Hexagonal Sc3Pd2Ga4 from first principles

Sc3Pd2Ga4 was modelled from Sc3Pd2In4 (P-6; itself a constructed crystal) by replacing In by Ga.

The geometry is from r2SCAN (our DFT code, 500 eV cutoff) under symmetry constraints. Values from the hybrid HSE06 (our DFT code), PBEsol (our DFT code) and the hybrid HISS+SOC (our DFT code) follow a separate relaxation.

Computing times, on virtual CPUs of a shared AMD EPYC server
Method | k-points | One run
r2SCAN (our DFT code) | 5×5×9 | 56 s on 1 CPU
PBEsol (our DFT code) | 5×5×9 | 30 s on 1 CPU
LAK (VASP) | 5×5×9 | not given
rMS-RPBEl (VASP) | 5×5×9 | not given
HSE06 (our DFT code) | 5×5×9 | 83 s on 6 CPUs
HISS+SOC (our DFT code) | 5×5×9 | 4.8 min on 16 CPUs
One run is the wall time to compute the 9-atom cell from scratch, at fixed geometry with those k-points, plus any analysis of its bands, orbitals and charges, which differs between methods.

r2SCAN: This metal's shear constants change too much with the k-mesh or smearing to give. HSE06 tends to make a metal's bands too wide and its moments too large, so a GGA is often nearer to measurement. HISS+SOC tends to make a metal's bands too wide and its moments too large, so a GGA is often nearer to measurement. HISS is a doubly range-separated hybrid on PBE, with exact exchange only at middle range. The density of states is a broadened average over interpolated bands, and can be 20% or more from the value at the Fermi level itself.

Property | r2SCAN | HSE06 | PBEsol | HISS+SOC
Formation energy (eV/atom) | −0.844 | −0.914 | −0.830 | n/a
Volume per atom (Å³) | 17.34 | 17.41 | 16.95 | 17.26
Bulk modulus (GPa) | 109 | n/a | 110 | n/a
Density of states at E_F (states/eV per atom) | 0.35 | 0.24 | 0.36 | 0.23
Shear modulus (GPa) | n/a | n/a | 57 | n/a
Debye temperature from elasticity (K) | n/a | n/a | 374 | n/a

It has no band gap in r2SCAN. It has none in HSE06 or HISS+SOC either.

At 0 K, PBEsol finds no imaginary vibration at the zone centre.

The crystal is hexagonal (P-6). Its primitive cell in extended XYZ format, in Å:
9
Lattice="7.1473 0 0 -3.5736 6.1897 0 0 0 3.5272" pbc="T T T"
Sc -1.369 2.499 0
Sc -0.725 6.125 0
Sc 2.093 3.755 0
Pd 0 0 0
Pd 0 4.126 1.764
Ga 3.574 2.063 1.764
Ga 0.95 1.652 1.764
Ga -2.618 4.541 1.764
Ga 1.668 6.186 1.764